Relaxed structures: Fm-3m MgSe(100) on P63/mmc WSe2(0001)

3 cells of MgSe(100) on 5 of WSe2(0001), with [001] along [1-100]; the film is strained by +4.8% and +0.9% in the plane and −1.3% along its normal. The learned potential PET-MAD placed the film on the substrate, for up to three pairs of terminations. DFT then relaxed up to 6 Å on each side of the interface, with the rest of the substrate held and the rest of the film rigid, and the same atoms of each slab alone.

The strained slab of Fm-3m MgSe(100) alone (21 Mg and 21 Se atoms), relaxed in r2SCAN+rVV10:
42
Lattice="0 5.7146 0 -8.2483 -2.8573 0 0 0 30.24" pbc="T T F"
Se -4.673 0.187 6.983
Se -7.422 3.045 6.983
Se -1.923 3.045 6.983
Mg -7.421 0.193 7.183
Mg -1.922 0.193 7.183
Mg -4.672 3.05 7.183
Mg -4.669 0.19 9.687
Mg -7.418 3.047 9.687
Mg -1.919 3.047 9.687
Se -7.42 0.185 9.778
Se -1.922 0.185 9.778
Se -4.671 3.042 9.778
Mg -7.421 0.189 12.431
Se -4.672 0.189 12.431
Mg -1.922 0.189 12.431
Se -7.421 3.046 12.431
Mg -4.672 3.046 12.431
Se -1.922 3.046 12.431
Se -7.421 0.189 15.12
Mg -4.672 0.189 15.12
Se -1.922 0.189 15.12
Mg -7.421 3.046 15.12
Se -4.672 3.046 15.12
Mg -1.922 3.046 15.12
Mg -7.421 0.189 17.809
Se -4.672 0.189 17.809
Mg -1.922 0.189 17.809
Se -7.421 3.046 17.809
Mg -4.672 3.046 17.809
Se -1.922 3.046 17.809
Se -7.42 0.184 20.461
Se -1.921 0.184 20.461
Se -4.671 3.041 20.461
Mg -4.666 0.197 20.554
Mg -7.416 3.054 20.554
Mg -1.917 3.054 20.554
Mg -7.416 0.198 23.057
Mg -1.917 0.198 23.057
Mg -4.666 3.055 23.057
Se -4.668 0.188 23.257
Se -7.418 3.045 23.257
Se -1.919 3.045 23.257
